Relaxed structures: amorphous SiO2/HfO2 with an oxide layer of 75% Ba and 25% Al

Each slab has the added oxide between SiO2 below and HfO2 above. Learned potentials melted, quenched and relaxed it. DFT then relaxed only its middle, for up to 12 steps.

A slab (Al2Ba6Hf24O105Si24), relaxed in r2SCAN:
161
Lattice="10.5 0 0 0 10.5 0 0 0 30" pbc="T T F"
O 2.17 0.05 5.539
O 9.89 1.242 5.498
O 4.675 0.869 5.564
O 7.197 1.579 5.741
O 4.207 8.718 5.9
O 5.341 3.475 6.019
Si 0.76 0.581 6.191
Si 3.661 10.243 6.169
Si 5.706 1.906 6.284
O 4.379 6.017 6.278
O 2.787 3.875 6.381
Si 8.631 1.666 6.491
Si 4.265 4.461 6.733
Si 4.683 7.5 6.891
O 0.191 9.733 6.898
O 0.354 4.46 7.049
O 1.183 1.843 7.117
O 8.65 3.185 7.08
O 6.298 7.531 7.152
Si 1.56 3.396 7.328
O 8.454 5.859 7.455
O 8.646 0.603 7.734
Si 9.352 4.511 7.684
O 3.704 10.429 7.794
O 5.608 1.663 7.901
Si 7.62 7.162 8.04
O 8.622 8.437 8.037
Si 9.533 9.768 8.041
O 3.813 7.754 8.247
O 4.452 4.374 8.357
Si 4.726 0.668 8.824
O 2.054 3.38 8.873
O 9.582 4.357 9.28
Si 3.247 4.302 9.433
O 2.551 5.76 9.486
O 7.099 6.853 9.55
O 10.24 10.008 9.473
Si 3.319 7.162 9.637
O 5.699 10.164 9.643
O 3.77 1.35 9.935
O 2.195 8.118 10.298
O 10.419 6.582 10.363
O 4.593 6.901 10.562
Si 10.005 5.024 10.712
O 3.951 3.884 10.778
Si 6.166 7.021 10.871
Si 0.117 10.284 11.01
O 1.615 0.378 11.171
Si 0.965 7.509 11.17
Si 3.152 0.825 11.343
Si 5.776 9.95 11.261
O 0.791 4.404 11.535
O 6.344 8.482 11.535
O 0.17 8.814 11.73
O 9.501 0.637 11.779
O 8.809 5.003 11.782
O 4.237 10.178 11.844
O 6.824 0.414 11.972
O 6.493 5.964 12.011
Si 3.907 3.463 12.323
O 3.144 2.017 12.437
O 1.518 6.729 12.48
Si 8.21 0.709 12.811
O 5.42 3.247 12.772
Si 1.457 5.104 12.899
Si 7.819 5.647 12.913
O 7.976 2.284 13.131
O 3.017 4.588 13.05
Si 6.693 3.052 13.756
O 8.366 6.814 13.812
O 7.303 4.534 14.006
O 8.447 10.342 14.12
O 0.77 4.977 14.3
Ba 10.218 8.305 14.347
O 6.225 2.35 15.101
Ba 4.374 9.563 15.491
O 1.961 9.338 15.627
Ba 1.203 2.663 15.82
O 3.58 3.548 16.085
Al 5.053 2.726 16.442
Ba 2.595 5.999 16.442
Ba 8.01 5.508 16.523
Ba 7.893 0.649 16.705
O 4.813 7.641 16.884
Al 0.876 9.52 16.948
O 0.004 0.56 16.976
O 5.093 1.029 17.009
O 10.273 4.317 17.017
O 10.381 8.038 16.977
O 6.136 3.645 17.489
O 6.374 9.523 18.616
O 1.197 2.534 18.726
O 1.152 6.074 18.74
O 6.403 6.099 18.732
O 1.193 9.524 18.703
O 9.065 2.425 18.752
O 3.823 5.947 18.784
Hf 5.147 7.788 18.844
O 3.801 9.526 18.768
O 9.092 6.072 18.85
O 9.114 9.623 18.877
Hf 5.005 0.633 18.999
O 4.11 2.564 18.977
Hf 10.475 4.301 18.966
Hf 10.48 0.845 19.115
Hf 5.175 4.413 19.086
Hf 10.383 7.74 19.065
O 6.697 1.023 20.077
Hf 2.577 2.569 20.336
Hf 7.738 6.111 20.342
Hf 7.73 9.559 20.288
Hf 7.958 2.581 20.413
O 6.687 4.183 20.387
Hf 2.513 6.052 20.36
Hf 2.531 9.489 20.367
O 1.436 0.78 20.543
O 1.45 4.286 20.509
O 6.634 7.843 20.487
O 1.344 7.806 20.557
O 3.907 7.779 20.717
O 3.943 0.712 20.797
O 9.191 0.83 20.826
O 3.944 4.341 20.835
O 9.216 4.277 20.759
O 9.131 7.808 20.766
O 2.787 2.542 22.462
O 8.038 2.536 22.458
O 8.032 6.046 22.459
O 2.78 6.051 22.466
O 2.778 9.549 22.463
O 8.028 9.546 22.456
O 5.315 2.544 22.65
O 0.065 2.543 22.65
O 0.058 6.045 22.657
O 5.307 6.046 22.66
O 0.056 9.546 22.657
O 5.306 9.545 22.658
Hf 4.194 0.796 22.945
Hf 9.444 0.795 22.942
Hf 4.198 4.293 22.946
Hf 9.449 4.291 22.941
Hf 9.443 7.796 22.943
Hf 4.191 7.797 22.951
Hf 1.531 2.543 24.044
Hf 6.782 2.54 24.041
Hf 1.529 6.046 24.048
Hf 6.782 6.043 24.043
Hf 1.527 9.547 24.047
Hf 6.779 9.544 24.043
O 2.822 0.796 24.419
O 8.072 0.79 24.416
O 2.826 4.294 24.415
O 8.077 4.29 24.409
O 2.82 7.801 24.423
O 8.072 7.795 24.413
O 0.38 0.799 24.472
O 5.632 0.797 24.471
O 0.385 4.293 24.47
O 5.638 4.292 24.471
O 0.38 7.796 24.47
O 5.633 7.795 24.473

A slab (Al2Ba6Hf24O105Si24), relaxed in r2SCAN:
161
Lattice="10.5 0 0 0 10.5 0 0 0 29" pbc="T T F"
O 2.688 8.373 5.041
O 8.114 7.74 5.138
O 5.634 8.903 5.081
O 8.917 5.226 5.373
O 0.233 7.231 5.362
O 9.83 2.774 5.585
O 2.514 5.866 5.711
Si 4.132 8.754 5.743
O 7.098 3.295 5.789
Si 9.237 6.753 5.801
O 1.936 1.716 5.861
Si 1.753 7.309 5.888
Si 7.04 8.724 5.885
O 4.945 4.82 6.031
O 4.581 2.198 6.051
Si 8.638 3.799 6.086
O 7.721 10.191 6.104
Si 0.407 1.832 6.413
O 3.812 10.216 6.351
O 10.269 0.332 6.457
Si 5.612 3.394 6.455
Si 3.354 1.25 6.562
Si 3.883 5.871 6.606
O 4.424 7.41 6.631
Si 8.854 0.055 7.216
O 9.16 6.843 7.424
O 6.888 8.104 7.406
O 1.863 7.658 7.508
O 8.757 3.938 7.713
O 0.353 2.418 7.951
O 3.043 1.366 8.13
O 8.46 1.379 8.066
O 5.71 3.415 8.059
O 3.432 5.638 8.161
Si 8.254 7.881 8.278
O 9.001 9.326 8.261
Si 9.342 2.672 8.544
Si 2.546 6.866 8.786
Si 5.726 3.103 9.631
Si 3.019 1.801 9.675
O 1.543 5.9 9.691
O 2.971 8.162 9.741
O 7.94 7.277 9.765
O 2.276 3.206 10.014
O 4.561 2.087 10.112
O 9.558 2.966 10.083
O 7.046 2.372 10.15
O 2.446 0.403 10.303
O 5.695 4.53 10.368
Si 2.028 4.69 10.718
Si 2.444 9.33 10.767
O 5.526 7.088 10.883
Si 8.353 2.594 11.108
Si 7.038 7.666 11.093
O 0.893 9.018 11.226
O 7.27 9.262 11.189
O 3.426 5.378 11.28
Si 5 5.602 11.327
O 8.717 1.07 11.575
O 1.064 4.472 11.96
O 8.17 3.699 12.197
O 3.332 9.374 12.166
Si 8.017 10.268 12.238
O 7.446 6.984 12.558
Si 0.434 9.15 12.801
O 3.314 1.594 12.915
O 5.487 5.313 12.862
O 9.326 9.484 12.907
Ba 9.74 5.767 13.075
Si 2.984 0.09 13.251
O 6.971 0.194 13.337
Ba 5.909 2.589 13.384
O 1.292 10.448 13.395
Ba 0.773 2.49 13.551
O 0.769 7.84 13.619
Si 6.502 6.256 13.792
O 8.282 2.628 14.617
O 7.42 5.308 14.748
O 5.606 7.207 14.675
O 3.597 10.145 14.698
Ba 3.02 7.517 14.982
Ba 8.147 0.269 15.512
O 2.712 2.16 15.677
O 10.178 5.187 15.685
Al 3.933 0.914 15.841
O 5.496 1.721 15.866
Hf 8.701 3.834 15.993
O 2.418 5.284 16.126
O 10.134 2.396 16.337
Al 2.82 3.659 16.51
Ba 5.702 5.748 16.982
Hf 0.651 5.59 17.436
O 4.228 0.266 17.536
O 7.192 3.423 17.496
O 4.249 3.596 17.538
O 1.654 7.478 17.624
O 4.256 7.727 17.566
O 7.018 7.827 17.698
O 9.59 0.033 17.751
O 1.581 0.187 17.871
O 6.829 0.285 17.852
Hf 5.626 2.045 17.916
O 1.637 3.599 17.852
Hf 0.366 1.842 18.062
O 9.746 7.118 18.097
O 9.591 4.397 18.162
Hf 5.522 9.132 18.207
Hf 0.317 8.942 18.339
Hf 3.052 7.279 19.22
Hf 8.241 0.268 19.346
Hf 8.165 3.714 19.33
Hf 8.135 7.414 19.28
Hf 2.993 0.356 19.352
O 9.385 1.998 19.42
Hf 3.08 3.897 19.381
O 4.151 5.588 19.358
O 4.191 2.026 19.462
O 1.618 5.572 19.618
O 6.863 2.077 19.74
O 7.292 5.557 19.673
O 4.149 9.128 19.671
O 9.371 9.05 19.742
O 1.643 1.99 19.814
O 1.629 8.996 19.825
O 6.839 9.091 19.841
O 2.802 0.3 21.449
O 8.051 0.302 21.448
O 2.797 3.81 21.447
O 8.048 3.802 21.449
O 2.803 7.302 21.447
O 8.052 7.305 21.446
O 0.275 0.304 21.644
O 5.525 0.302 21.64
O 0.272 3.803 21.644
O 5.522 3.804 21.643
O 0.278 7.305 21.638
O 5.527 7.305 21.646
Hf 1.388 2.054 21.933
Hf 6.639 2.054 21.933
Hf 1.391 5.554 21.931
Hf 6.639 5.554 21.932
Hf 1.395 9.055 21.932
Hf 6.644 9.054 21.933
Hf 4.059 0.302 23.031
Hf 9.306 0.301 23.032
Hf 4.052 3.804 23.03
Hf 9.302 3.802 23.032
Hf 4.056 7.303 23.032
Hf 9.309 7.303 23.028
O 2.762 2.059 23.401
O 8.011 2.054 23.405
O 2.759 5.557 23.407
O 8.012 5.556 23.403
O 2.767 9.053 23.407
O 8.018 9.055 23.406
O 5.202 2.052 23.456
O 10.452 2.052 23.46
O 5.201 5.552 23.457
O 10.453 5.554 23.454
O 5.208 9.055 23.458
O 10.459 9.052 23.455

A slab (Al2Ba6Hf24O105Si24), relaxed in r2SCAN:
161
Lattice="10.5 0 0 0 10.5 0 0 0 30" pbc="T T F"
O 8.064 9.692 5.478
O 6.904 7.275 5.719
O 8.141 2.042 5.919
O 1.685 6.778 5.989
O 9.667 7.594 5.993
O 1.143 9.414 5.983
O 4.306 6.373 6.115
Si 8.178 8.204 6.183
O 1.596 1.596 6.297
O 2.412 4.269 6.357
Si 8.206 0.493 6.473
Si 0.683 7.931 6.517
Si 2.838 5.842 6.643
O 10.346 3.455 6.671
Si 5.647 7.048 6.771
Si 0.858 0.258 6.865
Si 1.409 3.101 6.93
O 9.749 0.4 6.987
Si 8.802 3.103 6.996
O 8.108 4.556 7.171
O 5.395 8.51 7.501
O 6.993 0.261 7.567
O 7.948 8.412 7.804
O 6.148 6.028 7.92
O 0.767 7.976 8.147
O 2.857 6.079 8.236
Si 6.639 9.309 8.236
O 8.52 2.298 8.392
O 1.36 10.481 8.387
O 1.627 2.932 8.517
Si 7.375 5.182 8.488
Si 0.899 9.18 9.238
O 6.852 3.969 9.422
O 8.298 6.106 9.464
Si 7.729 2.647 9.761
Si 3.248 5.776 9.794
O 6.425 9.488 9.824
O 9.942 9.327 9.886
Si 1.998 3.18 10.048
O 3.313 4.149 10.017
O 4.624 6.569 10.16
O 6.704 1.539 10.278
O 1.98 8.884 10.407
Si 5.996 0.185 10.846
O 4.406 0.362 10.824
O 2.273 1.774 10.75
O 0.749 3.857 10.827
O 8.772 3.019 10.931
O 2.153 6.169 10.964
Si 8.209 6.33 11.068
Si 9.491 9.129 11.41
O 8.463 7.871 11.538
Si 9.897 3.912 11.684
O 6.746 5.882 11.658
Si 5.276 6.713 11.671
O 8.874 0.059 11.794
Si 3.289 1.05 11.776
O 9.342 5.44 11.79
Si 1.838 8.925 12.029
O 6.423 0.107 12.41
O 5.519 8.06 12.408
O 0.255 8.806 12.367
O 4.222 5.731 12.512
O 2.403 10.362 12.524
Si 2.611 6.155 12.555
O 2.597 7.789 12.875
Si 7.883 0.412 13.034
O 3.763 1.986 12.957
O 10.084 3.407 13.2
O 7.907 1.985 13.434
Ba 5.667 3.568 13.37
O 1.956 5.429 13.789
Si 9.147 2.653 14.323
O 8.331 10.029 14.271
Ba 7.196 7.674 14.429
Ba 2.161 1.089 14.92
O 10.062 1.481 14.923
O 5.574 5.66 15.13
O 8.449 3.629 15.383
Ba 3.245 6.658 15.704
O 0.603 9.739 15.749
Al 9.43 10.301 15.711
O 5.947 0.175 15.871
O 5.823 2.956 15.889
O 8.764 8.735 16.386
O 3.14 9.539 16.379
Hf 6.349 4.757 16.677
O 7.904 6.024 16.82
Ba 10.174 4.763 16.948
Hf 6.838 1.577 16.981
O 8.731 0.863 17.104
Al 1.506 9.228 17.148
Hf 4.955 9.621 17.218
O 6.049 7.985 17.501
O 1.561 7.563 17.74
O 4.8 5.407 17.87
Hf 8.192 7.753 17.925
O 6.796 3.264 18.27
O 0.998 10.326 18.425
O 5.898 0.441 18.461
O 10.412 2.708 18.527
O 1.782 4.883 18.727
O 9.718 6.629 18.816
O 3.982 8.845 18.838
Hf 9.834 0.786 18.996
O 8.42 9.518 19.235
Hf 3.793 4.589 19.391
Hf 5.167 7.378 19.418
Hf 1.305 6.803 19.609
O 7.202 6.944 19.627
O 2.91 2.822 19.745
O 3.388 6.47 20.012
O 8.178 1.496 20.096
Hf 0.991 3.31 20.083
Ba 3.008 0.267 20.3
Hf 6.966 3.179 20.302
Hf 6.902 10.39 20.299
O 8.338 4.551 20.531
O 5.407 4.613 20.621
O 0.431 1.435 20.717
Hf 8.852 6.384 20.656
O 5.696 1.485 20.85
O 0.337 5.152 20.798
O 0.216 8 20.777
O 5.693 8.735 20.788
O 1.737 3.182 22.446
O 1.742 6.678 22.446
O 1.737 10.176 22.445
O 6.993 3.179 22.454
O 6.993 6.672 22.451
O 6.987 10.182 22.453
O 4.463 3.178 22.64
O 4.465 6.678 22.648
O 9.714 6.682 22.643
O 4.461 10.181 22.648
O 9.707 10.179 22.638
O 9.713 3.183 22.651
Hf 0.323 1.429 22.926
Hf 5.578 1.431 22.937
Hf 0.328 4.933 22.931
Hf 5.58 4.928 22.934
Hf 0.327 8.432 22.928
Hf 5.575 8.43 22.934
Hf 2.99 3.178 24.03
Hf 8.241 3.179 24.041
Hf 2.989 6.678 24.034
Hf 8.243 6.679 24.036
Hf 2.987 10.178 24.033
Hf 8.241 10.178 24.035
O 1.69 1.429 24.399
O 6.943 1.433 24.413
O 1.692 4.934 24.409
O 6.944 4.928 24.412
O 1.694 8.431 24.403
O 6.946 8.428 24.404
O 4.132 1.433 24.458
O 9.385 1.424 24.454
O 4.134 4.924 24.453
O 9.387 4.934 24.459
O 4.135 8.428 24.459
O 9.388 8.431 24.456

A slab (Al2Ba6Hf24O105Si24), relaxed in r2SCAN:
161
Lattice="10.5 0 0 0 10.5 0 0 0 30" pbc="T T F"
O 3.106 8.949 5.463
O 0.48 10.253 5.492
O 5.95 8.423 5.614
O 4.925 0.256 5.943
Si 4.584 9.181 6.14
O 8.492 9.428 6.05
O 8.967 1.576 6.192
Si 1.683 9.349 6.186
O 7.892 6.78 6.289
Si 9.61 0.079 6.37
Si 7.364 8.308 6.458
O 0.907 7.991 6.579
O 6.48 2.259 6.706
O 8.209 4.13 6.882
O 10.202 5.732 7.001
Si 5.309 1.259 7.147
Si 8.014 2.541 7.114
Si 8.597 5.654 7.233
O 3.987 2.076 7.516
O 2.145 10.183 7.498
Si 0.682 6.831 7.657
O 4.511 8.769 7.734
O 10.131 0.107 7.927
O 2.105 6.207 8.029
O 7.072 8.589 8.041
O 5.833 0.377 8.41
Si 1.116 0.447 8.491
O 1.533 2.036 8.476
O 8.243 2.182 8.686
Si 3.064 2.583 8.714
Si 5.747 9.278 8.68
O 3.358 4.165 8.781
O 8.265 6.064 8.782
O 0.012 7.313 9.062
Si 2.675 5.5 9.349
O 1.294 4.878 9.888
Si 9.226 6.727 9.94
O 7.8 10.263 9.971
O 1.281 10.386 9.971
Si 7.868 1.356 10.066
O 3.31 2.145 10.253
O 5.843 8.866 10.253
O 3.357 6.545 10.352
O 8.428 7.828 10.777
O 6.528 2.03 10.896
O 9.115 1.66 11.101
O 9.752 5.497 11.113
Si 7.33 9.062 11.166
Si 0.862 5.055 11.391
Si 1.481 10.214 11.55
Si 2.766 7.258 11.712
O 2.458 8.878 11.675
Si 2.76 2.447 11.758
O 1.649 3.695 12.022
O 1.444 6.392 12.095
O 4.887 0.197 12.153
O 2.134 1.041 12.226
Si 5.541 1.636 12.172
O 0.052 10.049 12.249
Si 9.287 0.601 12.42
O 7.995 10.107 12.364
O 4.258 2.743 12.45
O 6.532 8.222 12.523
Ba 8.341 3.799 12.821
O 3.902 7.156 12.807
Hf 4.444 9.114 13.336
O 6.504 1.845 13.491
O 9.482 1.647 13.602
O 6.907 5.778 13.718
Si 6.929 7.375 13.889
Ba 4.4 4.971 14.245
O 3.004 9.375 14.484
O 8.204 7.953 14.68
O 5.519 7.782 14.788
O 1.899 5.413 14.896
Si 6.612 1.093 15.003
O 5.445 10.395 14.982
O 1.918 2.652 15.097
O 7.983 0.316 15.362
Si 1.797 4.094 15.814
Al 8.386 9.157 15.927
O 6.197 2.276 15.996
Ba 1.667 7.75 16.034
Al 5.362 8.957 16.117
Ba 10.224 1.518 16.203
Ba 3.647 1.427 16.567
O 3.268 4.159 16.663
O 0.498 4.038 16.796
O 9.922 9.132 16.805
O 6.904 8.976 16.923
O 3.963 8.97 17.121
Ba 6.949 4.092 17.898
O 1.36 0.422 18.448
O 9.141 2.801 18.353
O 4.935 5.769 18.443
O 5.252 0.329 18.624
O 8.72 0.275 18.598
O 9.055 5.533 18.558
O 1.676 5.699 18.584
Hf 3.371 4.494 18.665
O 1.762 8.425 18.687
Hf 0.056 4.173 18.851
Hf 10.361 9.392 18.888
Hf 7.014 9.649 18.872
O 4.594 2.938 19.006
O 1.94 3.068 19.049
Hf 3.63 9.328 19.092
O 8.384 8.266 19.191
O 5.527 8.398 19.429
Hf 8.754 1.695 20.09
O 7.029 2.705 20.131
Hf 1.514 1.478 20.163
Hf 5.375 1.598 20.206
Hf 5.122 6.628 20.221
Hf 8.84 6.607 20.181
Hf 1.671 6.899 20.198
O 10.472 7.951 20.363
O 3.402 0.416 20.536
O 10.428 2.757 20.496
O 3.42 7.924 20.517
O 10.416 0.165 20.616
O 3.447 5.358 20.641
O 6.958 5.804 20.614
O 6.98 0.184 20.669
O 0.048 5.425 20.676
O 1.704 1.383 22.318
O 5.205 1.383 22.322
O 8.705 1.384 22.321
O 1.706 6.635 22.327
O 5.205 6.631 22.325
O 8.709 6.635 22.324
O 1.708 4.107 22.517
O 5.207 4.104 22.518
O 8.708 4.107 22.521
O 1.708 9.356 22.52
O 5.208 9.354 22.516
O 8.707 9.356 22.518
Hf 3.458 5.221 22.807
Hf 6.958 5.219 22.806
Hf 10.458 5.222 22.809
Hf 3.459 10.468 22.802
Hf 6.959 10.47 22.805
Hf 10.456 10.47 22.803
Hf 1.707 2.632 23.904
Hf 5.207 2.632 23.908
Hf 8.707 2.632 23.907
Hf 1.706 7.885 23.912
Hf 5.207 7.883 23.908
Hf 8.707 7.884 23.909
O 3.457 1.337 24.272
O 6.958 1.336 24.279
O 10.457 1.337 24.274
O 3.457 3.778 24.332
O 6.956 3.778 24.333
O 10.46 3.778 24.331
O 3.459 6.587 24.28
O 6.958 6.588 24.278
O 10.456 6.589 24.283
O 3.458 9.029 24.332
O 6.955 9.029 24.332
O 10.457 9.031 24.331

A slab (Al2Ba6Hf24O105Si24), relaxed in r2SCAN:
161
Lattice="10.5 0 0 0 10.5 0 0 0 29" pbc="T T F"
O 5.563 3.87 5.004
O 8.309 4.967 5.018
O 2.836 3.386 5.239
O 0.028 6.51 5.278
O 0.514 9.245 5.394
O 0.252 3.848 5.502
O 1.137 1.319 5.696
Si 7.028 4.199 5.706
Si 9.777 5.136 5.74
O 6.629 0.207 5.899
O 9.182 0.542 5.918
O 7.637 2.713 5.914
Si 4.324 3.213 5.88
O 4.456 1.588 6.009
Si 1.472 2.885 5.975
Si 0.607 7.782 6.108
O 4.326 9.26 6.058
Si 0.201 0.11 6.229
Si 7.81 1.194 6.414
O 2.194 7.564 6.426
Si 5.103 0.162 6.45
O 6.644 5.121 7.001
Si 3.623 8.075 6.997
O 4.559 6.758 7.21
O 4.365 4.037 7.303
O 9.522 5.233 7.327
O 10.154 7.907 7.431
O 1.792 2.909 7.566
Si 5.218 5.362 7.769
O 0.399 10.289 7.85
O 7.838 1.337 8.016
O 5.194 0.178 8.058
O 3.38 8.829 8.422
Si 10.381 8.952 8.663
Si 9.479 4.58 8.804
O 5.952 8.393 8.885
O 0.07 3.47 9.068
O 8.03 3.825 9.09
Si 1.771 2.819 9.176
Si 4.797 1.183 9.321
O 3.51 2.099 9.282
O 5.556 5.66 9.345
Si 7.764 2.235 9.361
Si 4.552 9.014 9.532
O 8.975 9.121 9.508
O 0.821 8.087 9.715
O 6.159 2.014 9.832
O 9.69 5.884 9.771
Si 5.923 7.137 9.934
O 1.15 1.613 10.144
O 2.257 4.131 10.071
O 4.54 10.411 10.367
O 8.865 1.789 10.468
Si 0.102 6.905 10.61
O 7.3 7.224 10.745
O 4.577 7.772 10.699
Si 8.337 8.513 10.899
Si 10.373 2.016 11.091
Si 1.558 4.44 11.509
O 1.123 6.06 11.548
O 9.614 7.751 11.628
O 0.198 3.513 11.725
O 7.565 9.646 11.727
Ba 4.765 2.974 12.327
O 10.466 0.991 12.35
O 2.579 4.15 12.679
O 7.737 1.41 13.246
Si 7.599 10.287 13.282
Ba 4.132 8.094 13.563
Si 10.4 0.128 13.709
O 9.085 9.635 13.73
O 1.28 9.837 13.962
O 6.354 9.645 14.095
Ba 0.255 7.251 14.299
O 4.987 1.622 14.392
O 9.229 4.343 14.474
Hf 8.301 2.694 14.833
Ba 1.229 3.748 14.927
O 10.135 1.077 15.016
O 2.441 6.387 15.13
O 5.319 6.648 15.09
O 6.578 3.562 15.237
O 4.043 3.942 15.194
Si 5.143 2.803 15.503
O 3.756 9.714 15.543
Hf 5.608 0.084 15.928
O 7.541 0.76 15.855
Hf 1.959 10.245 16.024
Hf 3.991 5.704 16.197
Ba 7.513 6.087 16.219
O 2.136 1.738 16.284
O 0.569 8.682 16.262
Al 9.105 0.794 16.577
O 9.207 2.564 16.728
O 5.101 1.928 16.864
Al 2.422 2.825 17.64
O 3.014 4.506 17.609
O 5.54 5.37 17.617
O 5.661 9.658 17.676
O 9.426 10.194 17.827
O 0.879 3.665 17.987
O 1.862 9.99 18.018
O 8.574 4.922 18.186
Hf 0.331 8.476 18.255
O 1.405 6.842 18.62
O 9.155 7.525 18.579
Hf 9.539 3.247 18.694
O 8.028 1.92 19.079
O 2.91 2.019 19.076
O 4.184 7.331 19.122
Hf 1.782 5.11 19.313
Hf 5.341 8.877 19.46
O 0.071 1.629 19.64
Ba 5.509 2.065 19.573
Hf 5.261 5.736 19.561
Hf 8.88 0.288 19.717
O 6.716 7.218 19.718
Hf 1.858 0.521 19.751
Hf 8.452 6.108 19.77
O 10.383 4.69 20.146
O 0.16 9.587 20.133
O 3.602 4.646 20.201
O 6.968 4.625 20.238
O 3.676 9.939 20.188
O 7.07 9.917 20.191
O 1.804 0.61 21.838
O 5.309 0.608 21.838
O 8.807 0.612 21.839
O 1.813 5.861 21.852
O 5.312 5.86 21.852
O 8.814 5.865 21.858
O 1.808 3.334 22.043
O 5.311 3.333 22.04
O 8.81 3.337 22.047
O 1.812 8.581 22.035
O 5.311 8.579 22.036
O 8.811 8.583 22.044
Hf 3.56 4.449 22.332
Hf 0.061 4.451 22.339
Hf 7.06 4.451 22.337
Hf 0.062 9.699 22.32
Hf 3.561 9.697 22.318
Hf 7.06 9.696 22.322
Hf 1.807 1.859 23.426
Hf 5.308 1.859 23.425
Hf 8.807 1.859 23.428
Hf 1.814 7.114 23.433
Hf 5.311 7.112 23.434
Hf 8.813 7.116 23.44
O 0.056 0.564 23.795
O 3.559 0.566 23.79
O 7.057 0.564 23.795
O 0.069 5.818 23.815
O 3.564 5.817 23.807
O 7.061 5.817 23.812
O 0.058 3.005 23.861
O 3.558 3.006 23.856
O 7.057 3.006 23.859
O 0.065 8.262 23.854
O 3.562 8.262 23.854
O 7.059 8.26 23.856

A slab (Al2Ba6Hf24O105Si24), relaxed in r2SCAN:
161
Lattice="10.5 0 0 0 10.5 0 0 0 29" pbc="T T F"
O 8.124 0.929 5.028
O 9.106 3.44 5.228
O 7.974 6.078 5.172
O 7.489 8.835 5.245
O 5.513 0.102 5.341
O 0.269 1.223 5.3
Si 9.298 1.867 5.666
Si 7.098 10.354 5.69
O 2.879 0.58 5.84
O 4.642 2.486 5.933
Si 7.268 7.373 5.925
Si 8.251 4.642 5.95
O 5.643 7.14 5.965
O 1.047 9.253 6.105
Si 1.318 0.357 6.22
Si 4.408 0.924 6.224
O 6.774 4.021 6.15
O 4.247 4.987 6.187
O 2.831 7.26 6.284
Si 5.257 3.793 6.619
Si 4.265 6.544 6.607
Si 1.547 7.996 7.011
O 7.22 0.104 7.302
O 9.171 1.807 7.286
O 9.016 5.047 7.34
O 0.276 7.023 7.293
O 8.074 7.434 7.359
O 4.71 0.629 7.814
O 1.049 0.831 7.757
Si 9.333 6.546 7.914
O 5.75 8.758 8.118
O 5.366 3.629 8.232
O 4.401 6.579 8.229
Si 10.263 1.562 8.439
O 2.059 8.61 8.418
Si 6.03 10.327 8.355
O 2.837 3.448 8.792
O 0.212 2.936 9.14
Si 4.866 7.815 9.188
Si 4.356 3.634 9.442
O 9.745 6.513 9.431
O 9.694 0.465 9.541
O 6.414 0.163 9.854
Si 1.551 3.455 9.906
Si 2.31 9.25 9.865
O 2.923 0.23 10.042
O 3.677 8.388 10.175
O 4.952 4.877 10.309
O 4.552 2.343 10.387
O 5.785 7.302 10.452
O 1.235 4.804 10.716
O 7.713 5.826 10.651
O 0.899 9.256 10.695
Si 9.028 6.822 10.821
O 8.863 8.466 10.826
Si 9.851 9.866 10.833
Si 3.337 1.446 10.987
Ba 7.886 2.305 10.971
Si 6.119 5.794 10.973
O 1.996 2.368 11.056
O 9.739 3.593 12.033
O 9.931 6.287 12.03
O 9.322 0.193 12.081
Si 0.254 4.827 12.109
Ba 6.452 9.442 12.175
O 3.825 1.074 12.473
O 6.146 5.258 12.48
O 6.376 1.642 12.933
Si 4.882 1.942 13.424
O 4.341 3.546 13.387
O 1.088 4.788 13.464
Si 5.274 4.875 13.788
O 6.958 7.521 13.923
Ba 0.777 2.082 13.951
O 4.606 6.284 14.3
O 4.958 9.05 14.493
O 1.976 0.044 14.574
O 4.721 1.4 14.943
Si 5.635 7.595 14.855
O 6.142 4.241 14.974
Ba 8.394 5.681 15.262
Ba 7.666 0.665 15.452
Hf 3.454 10.066 15.547
Ba 2.05 5.673 15.595
O 9.497 2.415 15.875
O 2.888 8.165 16.09
O 2.844 2.881 16.221
Hf 4.849 3.205 16.307
O 10.258 6.963 16.383
O 6.032 7.397 16.395
O 6.494 2.262 16.918
O 4.425 5.006 17.14
O 3.331 0.378 17.472
O 8.373 9.634 17.518
O 0.922 4.001 17.75
O 8.301 4.46 17.682
Hf 9.616 2.901 17.752
Hf 9.677 8.016 17.869
Hf 2.815 8.033 18.026
O 1.024 8.976 17.987
Hf 2.425 2.415 18.137
O 4.673 8.752 18.134
O 7.876 7.154 18.216
Al 6.168 7.71 18.211
O 0.583 1.443 18.315
O 4.54 2.817 18.372
Al 6.523 2.418 18.667
O 8.277 1.763 18.778
O 2.629 6.222 18.777
Hf 4.474 4.83 19.111
O 5.884 6.254 19.227
Hf 7.98 5.455 19.334
O 10.005 6.535 19.311
Hf 7.9 10.334 19.346
Hf 4.37 10.438 19.329
O 6.075 0.926 19.45
Hf 0.92 5.134 19.426
Hf 1.095 10.373 19.434
O 6.417 3.847 19.744
O 2.747 1.117 19.771
O 2.64 3.849 19.787
O 9.753 3.944 19.849
O 6.449 8.951 19.767
O 9.735 9.42 19.83
O 2.749 9.071 19.86
O 1.01 5.023 21.491
O 4.507 5.031 21.489
O 8.006 5.033 21.492
O 1.006 10.273 21.488
O 4.506 10.28 21.484
O 8.006 10.28 21.486
O 1.008 2.497 21.682
O 4.507 2.505 21.685
O 8.01 2.506 21.68
O 1.007 7.747 21.673
O 4.508 7.754 21.686
O 8.006 7.754 21.685
Hf 2.757 3.619 21.974
Hf 6.258 3.623 21.97
Hf 9.761 3.621 21.973
Hf 2.756 8.867 21.966
Hf 6.256 8.871 21.972
Hf 9.758 8.87 21.967
Hf 1.006 1.03 23.073
Hf 4.506 1.032 23.07
Hf 8.007 1.036 23.069
Hf 1.007 6.285 23.071
Hf 4.506 6.282 23.075
Hf 8.006 6.286 23.076
O 2.76 4.99 23.445
O 6.255 4.992 23.444
O 9.757 4.992 23.444
O 2.755 10.237 23.438
O 6.254 10.242 23.441
O 9.756 10.24 23.44
O 2.755 2.179 23.502
O 6.259 2.183 23.494
O 9.757 2.182 23.499
O 2.752 7.432 23.497
O 6.257 7.434 23.503
O 9.761 7.434 23.496
